Relaxed crystal structures

YCu5 (P6/mmm), relaxed in PBE:
{"group": "P6/mmm", "cell": {"a": 5.048, "c": 4.087}, "sites": [["Y", "1a", 0, 0, 0], ["Cu", "2c", "1/3", "2/3", 0], ["Cu", "3g", 0.5, 0, 0.5]]}

TaFe3B2 (P6/mmm), relaxed in PBE:
{"group": "P6/mmm", "cell": {"a": 4.964, "c": 2.812}, "sites": [["Ta", "1a", 0, 0, 0], ["B", "2c", "1/3", "2/3", 0], ["Fe", "3g", 0.5, 0, 0.5]]}

TiCo3B2 (P6/mmm), relaxed in PBE:
{"group": "P6/mmm", "cell": {"a": 4.807, "c": 2.938}, "sites": [["Ti", "1a", 0, 0, 0], ["B", "2c", "1/3", "2/3", 0], ["Co", "3g", 0.5, 0, 0.5]]}

HfW2Be3 (P6/mmm), relaxed in PBE:
{"group": "P6/mmm", "cell": {"a": 4.895, "c": 4.113}, "sites": [["Hf", "1a", 0, 0, 0], ["W", "2c", "1/3", "2/3", 0], ["Be", "3g", 0.5, 0, 0.5]]}

YW3B2 (P6/mmm), relaxed in PBE:
{"group": "P6/mmm", "cell": {"a": 5.518, "c": 3.382}, "sites": [["Y", "1a", 0, 0, 0], ["B", "2c", "1/3", "2/3", 0], ["W", "3g", 0.5, 0, 0.5]]}

TaCo3B2 (P6/mmm), relaxed in PBE:
{"group": "P6/mmm", "cell": {"a": 4.803, "c": 2.967}, "sites": [["Ta", "1a", 0, 0, 0], ["B", "2c", "1/3", "2/3", 0], ["Co", "3g", 0.5, 0, 0.5]]}

WFe3B2 (P6/mmm), relaxed in PBE:
{"group": "P6/mmm", "cell": {"a": 4.946, "c": 2.755}, "sites": [["W", "1a", 0, 0, 0], ["B", "2c", "1/3", "2/3", 0], ["Fe", "3g", 0.5, 0, 0.5]]}
